Relaxed structures: P6/mmm SrAg5(0001) on Fm-3m Ca(111)

4 cells of SrAg5(0001) on 9 of Ca(111), with [2-1-10] along [10-1]; the film is strained by +3.4% and +3.4% in the plane and −2.7% along its normal. The learned potential PET-MAD placed the film on the substrate, for up to three pairs of terminations. DFT then relaxed up to 6 Å on each side of the interface, with the rest of the substrate held and the rest of the film rigid, and the same atoms of each slab alone.

The interface (60 Ag, 36 Ca and 12 Sr atoms), relaxed in r2SCAN+rVV10:
108
Lattice="11.7839 0 0 -5.892 10.2052 0 0 0 38.4" pbc="T T F"
Ca -0.001 0.012 7.684
Ca 3.927 0.012 7.684
Ca 7.855 0.012 7.684
Ca -1.965 3.413 7.684
Ca 1.963 3.413 7.684
Ca 5.891 3.413 7.684
Ca -3.929 6.815 7.684
Ca -0.001 6.815 7.684
Ca 3.927 6.815 7.684
Ca 1.966 1.136 10.826
Ca 5.894 1.136 10.826
Ca 9.822 1.136 10.826
Ca 0.002 4.538 10.826
Ca 3.93 4.538 10.826
Ca 7.858 4.538 10.826
Ca -1.962 7.94 10.826
Ca 1.966 7.94 10.826
Ca 5.894 7.94 10.826
Ca -0.006 2.255 13.947
Ca 3.924 2.226 13.987
Ca 7.851 2.226 13.996
Ca -1.941 5.672 13.997
Ca 1.934 5.677 13.989
Ca 5.882 5.657 14.01
Ca -3.909 9.079 14.002
Ca 3.898 9.076 14.004
Ca -0.007 9.061 14.24
Ca 2.016 3.421 17.029
Ca 5.869 3.326 17.144
Ca 9.74 3.41 17.051
Ca -3.911 6.795 17.142
Ca 5.865 10.124 17.073
Ca 3.868 6.793 17.163
Ca 3.722 0.067 17.546
Ca -0.03 6.579 17.536
Ca 7.996 0.067 17.556
Ag 4.117 2.835 19.516
Ag 7.562 2.813 19.536
Ag -2.643 5.511 19.52
Ag 2.543 5.508 19.521
Ag -4.391 8.508 19.524
Ag 4.274 8.533 19.531
Ag 1.443 8.163 19.646
Ag 5.838 0.531 19.657
Ag -1.551 8.16 19.652
Ag -1.455 2.99 19.815
Ag 1.333 2.992 19.78
Ag -0.05 0.597 19.856
Sr 5.824 5.6 21.131
Sr 2.902 0.497 21.815
Sr 8.779 0.511 21.833
Ag 5.819 2.344 21.776
Ag 2.979 3.951 21.837
Ag 8.689 3.978 21.843
Sr -0.056 5.635 21.804
Ag -3.135 7.246 21.772
Ag 2.993 7.259 21.773
Ag 5.847 8.857 21.848
Ag -0.041 9.011 21.84
Ag -0.045 2.249 22.02
Ag 5.833 0.528 24.011
Ag 4.377 3.066 24.049
Ag 7.295 3.054 24.042
Ag -2.998 5.631 24.048
Ag 2.89 5.628 24.039
Ag -1.544 8.157 24.007
Ag 1.431 8.154 24.015
Ag 4.346 8.161 24.05
Ag -0.061 0.465 24.062
Ag -1.574 3.082 24.078
Ag 1.459 3.091 24.084
Ag -4.461 8.157 24.057
Sr 2.889 0.513 26.258
Sr 8.781 0.513 26.258
Ag -0.056 2.214 26.258
Ag 5.835 2.214 26.258
Ag 2.889 3.915 26.258
Ag 8.781 3.915 26.258
Sr -0.056 5.616 26.258
Sr 5.835 5.616 26.258
Ag -3.003 7.317 26.258
Ag 2.889 7.317 26.258
Ag -0.057 9.018 26.258
Ag 5.835 9.018 26.258
Ag -0.062 0.511 28.489
Ag 5.83 0.511 28.489
Ag -1.53 3.061 28.486
Ag 1.415 3.063 28.485
Ag 4.362 3.061 28.486
Ag 7.307 3.063 28.485
Ag -3.007 5.614 28.489
Ag 2.884 5.614 28.489
Ag -4.476 8.164 28.486
Ag -1.531 8.166 28.485
Ag 1.416 8.164 28.486
Ag 4.361 8.166 28.485
Sr 2.892 0.515 30.488
Sr 8.784 0.515 30.488
Sr -0.054 5.618 30.488
Sr 5.838 5.618 30.488
Ag -0.054 2.221 30.718
Ag 5.838 2.221 30.718
Ag 2.886 3.916 30.719
Ag 8.778 3.916 30.719
Ag -3 7.324 30.718
Ag 2.892 7.324 30.718
Ag -0.06 9.018 30.719
Ag 5.832 9.018 30.719

The strained slab of P6/mmm SrAg5(0001) alone (60 Ag and 12 Sr atoms), relaxed in r2SCAN+rVV10:
72
Lattice="11.7839 0 0 -5.892 10.2052 0 0 0 25.6" pbc="T T F"
Ag -0.062 0.514 7.276
Ag 5.83 0.514 7.276
Ag -1.534 3.065 7.255
Ag 1.412 3.065 7.276
Ag 4.358 3.065 7.255
Ag 7.304 3.065 7.276
Ag -3.008 5.616 7.276
Ag 2.884 5.616 7.276
Ag -4.48 8.168 7.255
Ag -1.534 8.168 7.276
Ag 1.412 8.168 7.255
Ag 4.358 8.168 7.276
Sr 2.885 0.513 9.289
Sr 8.777 0.513 9.289
Sr -0.061 5.616 9.289
Sr 5.831 5.616 9.289
Ag -0.094 2.233 9.447
Ag 5.798 2.233 9.447
Ag 2.919 3.895 9.447
Ag 8.811 3.895 9.447
Ag -3.04 7.336 9.447
Ag 2.852 7.336 9.447
Ag -0.027 8.998 9.447
Ag 5.865 8.998 9.447
Ag -0.06 0.513 11.639
Ag 5.832 0.513 11.639
Ag 1.413 3.064 11.639
Ag 7.305 3.064 11.639
Ag -3.006 5.615 11.639
Ag 2.886 5.615 11.639
Ag -1.533 8.167 11.639
Ag 4.359 8.167 11.639
Ag -1.533 3.064 11.655
Ag 4.359 3.064 11.655
Ag -4.479 8.166 11.655
Ag 1.413 8.166 11.655
Sr 2.887 0.512 13.865
Sr 8.779 0.512 13.865
Ag -0.059 2.213 13.865
Ag 5.833 2.213 13.865
Ag 2.887 3.914 13.865
Ag 8.779 3.914 13.865
Sr -0.059 5.615 13.865
Sr 5.833 5.615 13.865
Ag -3.005 7.316 13.865
Ag 2.887 7.316 13.865
Ag -0.059 9.016 13.865
Ag 5.833 9.016 13.865
Ag -0.064 0.51 16.096
Ag 5.828 0.51 16.096
Ag -1.533 3.06 16.094
Ag 1.412 3.062 16.093
Ag 4.359 3.06 16.094
Ag 7.304 3.062 16.093
Ag -3.01 5.613 16.096
Ag 2.882 5.613 16.096
Ag -4.479 8.163 16.094
Ag -1.534 8.165 16.093
Ag 1.413 8.163 16.094
Ag 4.358 8.165 16.093
Sr 2.889 0.514 18.096
Sr 8.781 0.514 18.096
Sr -0.057 5.617 18.096
Sr 5.835 5.617 18.096
Ag -0.057 2.22 18.325
Ag 5.835 2.22 18.325
Ag 2.883 3.915 18.327
Ag 8.775 3.915 18.327
Ag -3.003 7.323 18.325
Ag 2.889 7.323 18.325
Ag -0.063 9.017 18.327
Ag 5.829 9.017 18.327

The interface (60 Ag, 36 Ca and 12 Sr atoms), relaxed in r2SCAN+rVV10:
108
Lattice="11.7839 0 0 -5.892 10.2052 0 0 0 38.4" pbc="T T F"
Ca -0.001 0.012 7.609
Ca 3.927 0.012 7.609
Ca 7.855 0.012 7.609
Ca -1.965 3.413 7.609
Ca 1.963 3.413 7.609
Ca 5.891 3.413 7.609
Ca -3.929 6.815 7.609
Ca -0.001 6.815 7.609
Ca 3.927 6.815 7.609
Ca 1.966 1.136 10.751
Ca 5.894 1.136 10.751
Ca 9.822 1.136 10.751
Ca 0.002 4.538 10.751
Ca 3.93 4.538 10.751
Ca 7.858 4.538 10.751
Ca -1.962 7.94 10.751
Ca 1.966 7.94 10.751
Ca 5.894 7.94 10.751
Ca 3.916 2.245 13.915
Ca -0.013 2.254 13.947
Ca 7.851 2.252 13.91
Ca 1.957 5.649 13.938
Ca -0.002 9.052 13.922
Ca 3.915 9.055 13.942
Ca 5.883 5.641 13.951
Ca -1.97 5.655 13.953
Ca -3.928 9.059 13.951
Ca 4.05 0.017 17.103
Ca 7.737 0.067 17.079
Ca 5.869 3.204 17.076
Ca 3.964 6.795 17.14
Ca 7.759 6.812 17.142
Ca 5.867 10.091 17.132
Ca 1.931 3.381 17.169
Ca 9.79 3.384 17.183
Ca 0.007 6.735 17.193
Ag 5.787 7.874 19.543
Ag 5.819 1.056 19.566
Ag -0.287 1.347 19.641
Ag 3.256 2.54 19.61
Ag 8.432 2.519 19.626
Ag -2.732 5.959 19.612
Ag 2.554 5.974 19.595
Ag -0.201 8.274 19.637
Sr 5.81 4.57 20.312
Sr -3.191 9.514 20.311
Sr 2.877 9.463 20.334
Sr -0.091 4.42 20.387
Ag 1.382 1.879 21.918
Ag 2.87 4.405 21.939
Ag 1.318 7.026 21.923
Ag 4.278 6.978 21.918
Ag 7.264 6.994 21.9
Ag 5.744 9.564 21.925
Ag 4.332 1.869 22.039
Ag 7.198 1.885 22.038
Ag 10.114 1.881 21.989
Ag 8.7 4.414 21.952
Ag -1.589 7.037 21.95
Ag -0.134 9.589 22.054
Ag 5.78 7.835 24.149
Ag -0.121 1.052 24.163
Ag 5.758 1.051 24.24
Ag 2.784 2.745 24.182
Ag 8.709 2.757 24.202
Ag 2.784 6.144 24.155
Ag -3.097 6.152 24.16
Ag -0.111 7.809 24.189
Sr -0.146 4.44 24.395
Sr 5.742 4.45 24.367
Sr -3.073 9.542 24.365
Sr 2.827 9.543 24.378
Ag 1.338 1.892 26.411
Ag 4.284 1.892 26.411
Ag 7.23 1.892 26.411
Ag 10.176 1.892 26.411
Ag 2.811 4.443 26.411
Ag 8.703 4.443 26.411
Ag -1.608 6.994 26.411
Ag 1.338 6.994 26.411
Ag 4.284 6.994 26.411
Ag 7.23 6.994 26.411
Ag -0.135 9.546 26.411
Ag 5.757 9.546 26.411
Ag -0.134 1.046 28.611
Ag 5.758 1.046 28.611
Ag 2.814 2.746 28.612
Ag 8.706 2.746 28.612
Ag -3.08 6.149 28.611
Ag 2.812 6.149 28.611
Ag -0.132 7.849 28.612
Ag 5.76 7.849 28.612
Sr -0.131 4.445 28.751
Sr 5.761 4.445 28.751
Sr -3.077 9.548 28.751
Sr 2.815 9.548 28.751
Ag 1.334 1.896 30.795
Ag 4.282 1.897 30.795
Ag 7.226 1.896 30.795
Ag 10.174 1.897 30.795
Ag 2.809 4.448 30.794
Ag 8.701 4.448 30.794
Ag -1.612 6.999 30.795
Ag 1.336 6.999 30.795
Ag 4.28 6.999 30.795
Ag 7.228 6.999 30.795
Ag -0.137 9.55 30.794
Ag 5.755 9.55 30.794

The strained slab of P6/mmm SrAg5(0001) alone (60 Ag and 12 Sr atoms), relaxed in r2SCAN+rVV10:
72
Lattice="11.7839 0 0 -5.892 10.2052 0 0 0 25.6" pbc="T T F"
Ag 0.045 0.916 7.263
Ag 5.864 1.174 7.264
Ag 2.722 2.702 7.265
Ag 8.481 2.772 7.264
Ag -3.226 6.132 7.268
Ag 2.568 6.138 7.271
Ag 0.032 7.708 7.27
Ag 5.958 7.943 7.267
Sr -0.247 4.354 7.494
Sr 5.628 4.515 7.495
Sr -2.92 9.526 7.489
Sr 2.867 9.552 7.497
Ag 10.167 1.876 9.396
Ag 4.272 6.999 9.419
Ag -0.118 9.538 9.445
Ag 1.326 1.887 9.541
Ag 4.277 1.883 9.463
Ag 2.797 4.435 9.491
Ag 8.697 4.435 9.507
Ag -1.611 6.979 9.457
Ag 7.216 6.978 9.54
Ag 5.729 9.535 9.547
Ag 7.234 1.87 9.58
Ag 1.345 7.003 9.593
Ag 5.676 1.004 11.71
Ag -0.217 1.081 11.709
Ag 2.859 2.73 11.712
Ag 8.795 2.72 11.708
Ag 2.864 6.132 11.715
Ag -3.07 6.154 11.715
Ag 5.721 7.788 11.716
Ag -0.187 7.864 11.713
Sr 5.8 4.402 11.8
Sr -0.1 4.463 11.799
Sr -3.15 9.544 11.799
Sr 2.779 9.533 11.797
Ag 1.332 1.882 13.943
Ag 4.278 1.882 13.943
Ag 7.224 1.882 13.943
Ag 10.17 1.882 13.943
Ag 2.805 4.433 13.943
Ag 8.697 4.433 13.943
Ag -1.614 6.984 13.943
Ag 1.332 6.984 13.943
Ag 4.278 6.984 13.943
Ag 7.224 6.984 13.943
Ag -0.141 9.536 13.943
Ag 5.751 9.536 13.943
Ag -0.14 1.036 16.142
Ag 5.752 1.036 16.142
Ag 2.808 2.736 16.143
Ag 8.7 2.736 16.143
Ag -3.086 6.139 16.142
Ag 2.806 6.139 16.142
Ag -0.138 7.839 16.143
Ag 5.754 7.839 16.143
Sr -0.137 4.435 16.283
Sr 5.755 4.435 16.283
Sr -3.083 9.538 16.283
Sr 2.809 9.538 16.283
Ag 1.328 1.887 18.326
Ag 4.276 1.887 18.326
Ag 7.22 1.887 18.326
Ag 10.168 1.887 18.326
Ag 2.803 4.438 18.325
Ag 8.695 4.438 18.325
Ag -1.618 6.989 18.326
Ag 1.33 6.989 18.326
Ag 4.274 6.989 18.326
Ag 7.222 6.989 18.326
Ag -0.143 9.54 18.325
Ag 5.749 9.54 18.325
